Relaxed structures: Fm-3m K2SiF6(110) on F-43m GaAs(110)

1 cell of K2SiF6(110) on 2 of GaAs(110), with [1-10] along [001]; the film is strained by +1.1% and +1.1% in the plane and −0.5% along its normal. The learned potential PET-MAD placed the film on the substrate, for up to three pairs of terminations. DFT then relaxed up to 6 Å on each side of the interface, with the rest of the substrate held and the rest of the film rigid, and the same atoms of each slab alone.

The interface (24 As, 42 F, 24 Ga, 14 K and 7 Si atoms), relaxed in r2SCAN+rVV10:
111
Lattice="0 5.6497 0 -7.9899 0 0 0 0 57.6" pbc="T T F"
As -4.003 1.229 7.045
As -0.008 1.229 7.045
Ga -6 2.421 7.714
Ga -2.005 2.421 7.714
Ga -3.996 0.015 9.198
Ga -0.001 0.015 9.198
As -5.995 4.246 9.298
As -2 4.246 9.298
As -3.996 1.387 11.264
As -0.001 1.387 11.264
Ga -5.992 2.811 11.296
Ga -1.998 2.811 11.296
Ga -3.995 0 13.277
Ga 0 0 13.277
As -5.992 4.237 13.277
As -1.998 4.237 13.277
As -3.995 1.412 15.275
As 0 1.412 15.275
Ga -5.992 2.825 15.275
Ga -1.998 2.825 15.275
Ga -3.995 0 17.273
Ga 0 0 17.273
As -5.992 4.237 17.273
As -1.998 4.237 17.273
As -3.995 1.412 19.27
As 0 1.412 19.27
Ga -5.992 2.825 19.27
Ga -1.998 2.825 19.27
Ga -3.995 0 21.267
Ga 0 0 21.267
As -5.992 4.237 21.267
As -1.998 4.237 21.267
As -3.995 1.412 23.265
As 0 1.412 23.265
Ga -5.992 2.825 23.265
Ga -1.998 2.825 23.265
Ga -3.995 5.626 25.233
Ga 0 0.013 25.277
As -6.004 4.225 25.272
As -1.985 4.225 25.272
As -3.995 1.456 27.199
As 0 1.406 27.316
Ga -6.008 2.85 27.314
Ga -1.982 2.85 27.314
Ga -3.995 5.287 28.751
Ga 0 5.346 29.078
As -5.94 4.075 29.432
As -2.05 4.075 29.432
F -7.989 0.729 31.087
F -7.989 4.059 31.769
K -5.948 2.693 32.528
K -2.039 2.693 32.528
Si -7.988 5.514 32.592
F -6.299 5.549 32.609
F -1.688 5.549 32.609
F -7.988 1.33 33.449
F -7.988 4.649 34.049
F -3.994 3.953 34.13
F -3.994 1.56 34.156
F -5.685 2.77 35.348
F -2.302 2.77 35.348
Si -3.994 2.775 35.35
K -5.962 5.612 35.387
K -2.025 5.611 35.387
F -3.994 3.987 36.534
F -3.994 1.587 36.558
F -7.981 1.159 36.969
F -0.004 4.415 36.967
K -6.004 2.788 38.173
K -1.984 2.783 38.17
Si -7.988 5.611 38.171
F -6.294 5.627 38.171
F -1.692 5.595 38.17
F -7.98 1.156 39.377
F -0.005 4.412 39.373
F -3.999 1.59 39.746
F -3.986 3.983 39.748
F -5.687 2.77 40.95
K -5.979 5.608 40.95
Si -3.993 2.786 40.951
F -2.299 2.802 40.951
K -2.01 5.612 40.953
F -4 1.588 42.152
F -3.985 3.981 42.156
F -7.981 1.159 42.528
F -0.004 4.415 42.526
K -6.004 2.788 43.732
K -1.984 2.783 43.729
Si -7.988 5.611 43.73
F -6.294 5.627 43.73
F -1.692 5.595 43.729
F -7.98 1.156 44.936
F -0.005 4.412 44.932
F -3.993 1.586 45.394
F -3.997 3.988 45.399
K -6.006 5.609 46.547
K -1.988 5.609 46.545
F -5.689 2.782 46.584
Si -3.994 2.785 46.587
F -2.301 2.788 46.583
F -3.994 1.594 47.796
F -3.996 3.971 47.802
F -0.004 1.153 48.12
F -0.002 4.419 48.118
K -6.136 2.784 49.3
K -1.863 2.785 49.296
F -6.297 5.611 49.311
F -1.702 5.61 49.307
Si -0.004 5.61 49.361
F -0.007 1.185 50.5
F -0.007 4.383 50.499

The strained slab of Fm-3m K2SiF6(110) alone (42 F, 14 K and 7 Si atoms), relaxed in r2SCAN+rVV10:
63
Lattice="0 5.6497 0 -7.9899 0 0 0 0 33.6" pbc="T T F"
F -0.003 1.177 7.276
F -0.002 4.371 7.276
Si -0.001 5.599 8.411
K -6.135 2.774 8.463
K -1.858 2.775 8.464
F -6.294 5.6 8.467
F -1.698 5.599 8.468
F -0.001 1.145 9.655
F 0 4.405 9.655
F -3.993 1.581 9.966
F -3.995 3.966 9.966
F -5.689 2.773 11.18
Si -3.994 2.774 11.175
F -2.298 2.776 11.18
K -5.998 5.599 11.204
K -1.989 5.598 11.206
F -3.992 1.574 12.371
F -3.995 3.975 12.37
F -7.979 1.147 12.818
F -0.001 4.403 12.816
K -6.002 2.776 14.022
K -1.981 2.771 14.019
Si -7.985 5.599 14.02
F -6.291 5.615 14.02
F -1.69 5.583 14.019
F -7.978 1.144 15.225
F -0.003 4.401 15.222
F -3.996 1.578 15.595
F -3.984 3.972 15.597
F -5.685 2.758 16.799
Si -3.99 2.774 16.799
F -2.296 2.79 16.799
K -5.976 5.596 16.799
K -2.007 5.601 16.801
F -3.998 1.576 18.001
F -3.983 3.969 18.005
F -7.979 1.147 18.377
F -0.001 4.403 18.374
K -6.002 2.776 19.581
K -1.981 2.771 19.578
Si -7.985 5.599 19.579
F -6.291 5.615 19.579
F -1.69 5.583 19.578
F -7.978 1.144 20.784
F -0.003 4.401 20.781
F -3.99 1.575 21.243
F -3.994 3.977 21.248
F -5.686 2.77 22.432
Si -3.992 2.773 22.436
F -2.298 2.776 22.432
K -6.003 5.598 22.395
K -1.985 5.597 22.394
F -3.991 1.582 23.645
F -3.993 3.959 23.651
F -0.001 1.141 23.969
F -7.989 4.407 23.967
K -6.133 2.772 25.149
K -1.861 2.774 25.144
F -6.294 5.6 25.16
F -1.7 5.598 25.156
Si -0.002 5.598 25.209
F -0.004 1.174 26.349
F -0.004 4.371 26.347
